Relaxed structures: Fm-3m Al(100) on P42/n Zr3Si(100)

8 cells of Al(100) on 1 of Zr3Si(100), with [011] along [001]; the film is strained by −2.2% and −3.4% in the plane and +3.3% along its normal. The learned potential PET-MAD placed the film on the substrate, for up to three pairs of terminations. DFT then relaxed up to 6 Å on each side of the interface, with the rest of the substrate held and the rest of the film rigid, and the same atoms of each slab alone.

The interface (Al48Si12Zr36), relaxed in r2SCAN+rVV10:
96
Lattice="5.4323 0 0 0 11.0004 0 0 0 40.96" pbc="T T F"
Si 1.233 3.294 6.644
Zr 4.049 3.95 6.641
Zr 2.447 9.944 7.281
Zr 5.357 0.92 7.468
Zr 1.502 5.831 7.704
Zr 5.301 8.582 8.109
Si 4.262 5.96 8.375
Zr 2.705 1.964 8.544
Zr 0.068 3.52 9.297
Si 3.898 10.541 9.427
Zr 2.705 7.916 9.635
Zr 1.224 10.705 10.132
Zr 2.87 4.618 10.443
Zr 0.166 6.68 10.695
Si 1.586 2.272 11.216
Zr 4.24 1.518 11.364
Zr 4.226 9.481 11.968
Si 1.562 8.744 12.13
Zr 0.181 4.31 12.57
Zr 2.897 6.405 12.855
Zr 1.207 0.303 13.185
Zr 2.768 3.122 13.638
Si 3.87 0.465 13.922
Zr 0.052 7.474 14.043
Zr 2.664 9.027 14.787
Si 4.279 5.035 14.909
Zr 5.38 2.378 15.192
Zr 1.509 5.197 15.646
Zr 5.252 10.095 15.975
Zr 2.535 1.19 16.26
Si 1.154 7.757 16.7
Zr 3.923 7.02 16.862
Zr 3.913 3.975 17.461
Si 1.151 3.245 17.615
Zr 2.608 9.799 18.07
Zr 5.246 0.924 18.373
Zr 1.502 5.811 18.708
Zr 0.009 8.642 19.155
Si 4.258 5.959 19.415
Zr 2.609 1.925 19.549
Zr 0.009 3.525 20.204
Si 3.932 10.554 20.367
Zr 2.829 7.889 20.695
Zr 2.72 4.723 21.548
Zr 1.34 10.597 21.467
Zr 0.245 6.74 21.612
Si 1.513 2.244 22.126
Zr 4.219 1.561 22.206
Al 4.33 9.367 22.61
Al 5.243 4.128 22.961
Al 3.713 6.604 23.63
Al 1.603 8.617 23.575
Al 0.315 0.183 24.134
Al 2.903 3.34 24.135
Al 1.168 5.905 24.149
Al 2.954 0.144 24.176
Al 4.509 1.789 25.915
Al 4.718 4.527 25.907
Al 2.285 7.309 26.002
Al 4.96 7.257 26.038
Al 1.763 1.737 26.094
Al 1.728 9.909 26.131
Al 4.455 9.898 26.098
Al 1.971 4.511 26.257
Al 0.504 0.383 28.137
Al 3.246 0.377 28.09
Al 0.502 3.127 28.102
Al 3.342 5.885 28.114
Al 3.274 3.106 28.166
Al 0.59 5.892 28.167
Al 0.562 8.605 28.183
Al 3.281 8.616 28.166
Al 1.913 1.749 30.2
Al 4.629 1.749 30.2
Al 1.913 4.499 30.2
Al 4.629 4.499 30.2
Al 1.913 7.249 30.2
Al 4.629 7.249 30.2
Al 1.913 9.999 30.2
Al 4.629 9.999 30.2
Al 0.553 0.373 32.265
Al 3.269 0.373 32.265
Al 0.553 3.123 32.265
Al 3.269 3.123 32.265
Al 0.553 5.873 32.265
Al 3.269 5.873 32.265
Al 0.553 8.623 32.265
Al 3.269 8.623 32.265
Al 1.911 1.746 34.337
Al 4.628 1.746 34.337
Al 1.911 4.496 34.337
Al 4.628 4.496 34.337
Al 1.911 7.246 34.337
Al 4.628 7.246 34.337
Al 1.911 9.996 34.337
Al 4.628 9.996 34.337

The strained slab of Fm-3m Al(100) alone (Al48), relaxed in r2SCAN+rVV10:
48
Lattice="5.4323 0 0 0 11.0004 0 0 0 24" pbc="T T F"
Al 0.575 0.368 6.855
Al 3.291 0.366 6.855
Al 0.566 3.118 6.855
Al 3.282 3.116 6.855
Al 0.575 5.868 6.855
Al 3.291 5.866 6.855
Al 0.566 8.618 6.855
Al 3.282 8.616 6.855
Al 1.929 1.742 8.899
Al 4.645 1.742 8.899
Al 1.929 4.492 8.899
Al 4.645 4.492 8.899
Al 1.929 7.242 8.899
Al 4.645 7.242 8.899
Al 1.929 9.992 8.899
Al 4.645 9.992 8.899
Al 0.571 0.367 10.963
Al 3.287 0.367 10.963
Al 0.571 3.117 10.963
Al 3.287 3.117 10.963
Al 0.571 5.867 10.963
Al 3.287 5.868 10.963
Al 0.571 8.617 10.963
Al 3.287 8.617 10.963
Al 1.93 1.743 13.025
Al 4.646 1.743 13.025
Al 1.93 4.493 13.025
Al 4.646 4.493 13.025
Al 1.93 7.243 13.025
Al 4.646 7.243 13.025
Al 1.93 9.993 13.025
Al 4.646 9.993 13.025
Al 0.569 0.367 15.09
Al 3.285 0.367 15.09
Al 0.569 3.117 15.09
Al 3.285 3.117 15.09
Al 0.569 5.867 15.09
Al 3.285 5.867 15.09
Al 0.569 8.617 15.09
Al 3.285 8.617 15.09
Al 1.928 1.74 17.162
Al 4.644 1.74 17.162
Al 1.928 4.49 17.162
Al 4.644 4.49 17.162
Al 1.928 7.24 17.162
Al 4.644 7.24 17.162
Al 1.928 9.991 17.162
Al 4.644 9.991 17.162

The interface (Al48Si12Zr36), relaxed in r2SCAN+rVV10:
96
Lattice="5.4323 0 0 0 11.0004 0 0 0 40.96" pbc="T T F"
Si 1.326 7.858 6.507
Zr 3.991 7.125 6.61
Si 1.157 3.207 7.229
Zr 3.989 3.974 7.161
Zr 2.566 9.917 7.786
Zr 5.33 0.922 8.092
Zr 1.454 5.742 8.184
Zr 5.347 8.62 8.785
Si 4.228 5.944 9.011
Zr 2.677 1.995 9.141
Zr 0.023 3.492 9.891
Si 3.892 10.563 10.041
Zr 2.73 7.892 10.254
Zr 1.228 10.703 10.736
Zr 2.864 4.603 11.076
Zr 0.147 6.674 11.374
Si 1.562 2.257 11.808
Zr 4.226 1.52 11.969
Zr 4.226 9.481 12.576
Si 1.562 8.744 12.738
Zr 0.181 4.31 13.178
Zr 2.897 6.405 13.463
Zr 1.207 0.303 13.792
Zr 2.768 3.122 14.246
Si 3.87 0.465 14.529
Zr 0.052 7.474 14.651
Zr 2.664 9.027 15.395
Si 4.279 5.035 15.516
Zr 5.38 2.378 15.8
Zr 1.509 5.197 16.253
Zr 5.252 10.095 16.583
Zr 2.535 1.19 16.868
Si 1.158 7.755 17.297
Zr 3.935 7.017 17.46
Zr 3.944 3.989 18.11
Si 1.167 3.256 18.235
Zr 2.526 9.804 18.659
Zr 5.277 0.916 18.967
Zr 1.553 5.831 19.296
Zr 5.412 8.607 19.751
Si 4.339 5.989 20.036
Zr 2.641 1.899 20.093
Zr 0.156 3.546 20.938
Si 3.824 10.485 20.932
Zr 2.837 7.903 21.36
Zr 1.121 10.607 21.805
Zr 2.856 4.555 21.867
Zr 0.244 6.729 22.367
Al 4.319 1.474 22.451
Al 1.707 2.108 22.924
Al 4.372 9.263 23.379
Al 0.705 4.402 23.902
Al 3.045 6.395 23.955
Al 1.633 8.787 23.983
Al 0.513 0.315 24.439
Al 3.581 3.436 24.369
Al 5.27 7.22 25.43
Al 2.004 1.961 26.098
Al 4.697 9.862 26.227
Al 4.716 1.826 26.251
Al 4.874 4.656 26.312
Al 2.136 4.755 26.271
Al 2.465 7.49 26.293
Al 2.065 10.184 26.293
Al 3.443 0.538 28.241
Al 0.744 3.283 28.249
Al 0.765 6.098 28.174
Al 0.731 8.762 28.231
Al 0.727 0.526 28.276
Al 3.441 3.274 28.28
Al 3.513 6.034 28.321
Al 3.472 8.782 28.359
Al 2.109 1.908 30.331
Al 4.825 1.908 30.331
Al 2.109 4.659 30.331
Al 4.825 4.659 30.331
Al 2.109 7.409 30.331
Al 4.825 7.409 30.331
Al 2.109 10.159 30.331
Al 4.825 10.159 30.331
Al 0.749 0.532 32.396
Al 3.465 0.532 32.396
Al 0.749 3.282 32.396
Al 3.465 3.282 32.396
Al 0.749 6.033 32.396
Al 3.465 6.033 32.396
Al 0.749 8.783 32.396
Al 3.465 8.783 32.396
Al 2.107 1.906 34.467
Al 4.824 1.906 34.467
Al 2.107 4.656 34.467
Al 4.824 4.656 34.467
Al 2.107 7.406 34.467
Al 4.824 7.406 34.467
Al 2.107 10.156 34.467
Al 4.824 10.156 34.467

The interface (Al48Si12Zr36), relaxed in r2SCAN+rVV10:
96
Lattice="5.4323 0 0 0 11.0004 0 0 0 40.96" pbc="T T F"
Zr 2.399 10.097 6.748
Zr 5.394 0.808 6.976
Zr 1.536 5.706 7.326
Zr 5.366 8.562 7.625
Si 4.307 5.932 7.846
Zr 2.662 2.015 7.991
Zr 0.022 3.537 8.726
Si 3.898 10.559 8.899
Zr 2.721 7.914 9.06
Zr 1.23 10.694 9.624
Zr 2.831 4.629 9.957
Zr 0.221 6.679 10.179
Si 1.56 2.27 10.657
Zr 4.223 1.529 10.807
Zr 4.215 9.472 11.444
Si 1.568 8.735 11.594
Zr 0.181 4.31 12.034
Zr 2.897 6.405 12.319
Zr 1.207 0.303 12.649
Zr 2.768 3.122 13.103
Si 3.87 0.465 13.386
Zr 0.052 7.474 13.507
Zr 2.664 9.027 14.251
Si 4.279 5.035 14.373
Zr 5.38 2.378 14.656
Zr 1.509 5.197 15.11
Zr 5.252 10.095 15.44
Zr 2.535 1.19 15.725
Si 1.154 7.757 16.165
Zr 3.923 7.02 16.326
Zr 3.923 3.98 16.933
Si 1.154 3.243 17.094
Zr 2.539 9.83 17.52
Zr 5.221 0.923 17.799
Zr 1.484 5.796 18.158
Zr 5.387 8.629 18.598
Si 4.26 5.962 18.926
Zr 2.633 1.973 19.027
Zr 5.424 3.489 19.692
Si 3.903 10.571 19.837
Zr 2.745 7.938 20.05
Zr 1.229 10.744 20.668
Zr 2.659 4.661 20.947
Zr 0.258 6.651 21.25
Si 1.472 2.253 21.665
Zr 4.185 1.493 21.834
Zr 4.301 9.319 22.229
Al 4.997 4.213 22.365
Si 1.661 8.886 22.579
Al 3.231 6.767 22.772
Al 1.423 5.207 23.802
Al 2.894 2.899 23.918
Al 2.892 0.027 23.999
Al 0.234 10.892 23.966
Al 0.126 7.622 24.136
Al 0.185 2.553 24.224
Al 4.24 9.377 25.866
Al 1.551 9.312 26.009
Al 1.546 1.104 26.061
Al 1.568 3.858 26.139
Al 1.511 6.564 26.12
Al 4.17 6.593 26.139
Al 4.24 1.132 26.156
Al 4.264 3.892 26.154
Al 0.154 7.993 28.125
Al 2.88 7.989 28.119
Al 0.163 10.709 28.092
Al 2.884 10.702 28.133
Al 0.179 2.479 28.186
Al 2.885 2.465 28.166
Al 0.17 5.237 28.161
Al 2.879 5.229 28.183
Al 1.525 1.104 30.213
Al 4.241 1.104 30.213
Al 1.525 3.854 30.213
Al 4.241 3.854 30.213
Al 1.525 6.604 30.213
Al 4.241 6.604 30.213
Al 1.525 9.354 30.213
Al 4.241 9.354 30.213
Al 0.165 2.478 32.278
Al 2.881 2.478 32.278
Al 0.165 5.228 32.278
Al 2.881 5.228 32.278
Al 0.165 7.979 32.278
Al 2.881 7.979 32.278
Al 0.165 10.729 32.278
Al 2.881 10.729 32.278
Al 1.524 1.102 34.35
Al 4.24 1.102 34.35
Al 1.524 3.852 34.35
Al 4.24 3.852 34.35
Al 1.524 6.602 34.35
Al 4.24 6.602 34.35
Al 1.524 9.352 34.35
Al 4.24 9.352 34.35
